Relaxed crystal structures

InGaTe3 (Cc), relaxed in r2SCAN:
{"group": "Cc", "cell": {"a": 7.522, "b": 13.057, "c": 7.527, "beta": 110.32}, "sites": [["In", "4a", 0, 0.0895, 0], ["Ga", "4a", 0.0273, 0.2508, 0.5005], ["Te", "4a", 0.1124, 0.4131, 0.3543], ["Te", "4a", 0.1465, 0.2683, 0.8801], ["Te", "4a", 0.1745, 0.0846, 0.4003]]}

PtIn6Ga2O8 (Fm-3m), relaxed in r2SCAN:
{"group": "Fm-3m", "cell": {"a": 10.03}, "sites": [["Pt", "4a", 0, 0, 0], ["In", "24e", 0.2537, 0, 0], ["Ga", "8c", 0.25, 0.25, 0.25], ["O", "32f", 0.3587, 0.3587, 0.3587]]}

InGaO2 (R-3m), relaxed in r2SCAN:
{"group": "R-3m", "cell": {"a": 2.988, "c": 19.594}, "sites": [["In", "3a", 0, 0, 0], ["Ga", "3b", 0, 0, 0.5], ["O", "6c", 0, 0, 0.1151]]}

InGaO2 (Ima2), relaxed in r2SCAN:
{"group": "Ima2", "cell": {"a": 5.728, "b": 8.066, "c": 5.077}, "sites": [["In", "4b", 0.25, 0.1312, 0], ["Ga", "4b", 0.25, 0.6264, 0.0385], ["O", "4a", 0, 0, 0.6761], ["O", "4b", 0.25, 0.6609, 0.6815]]}
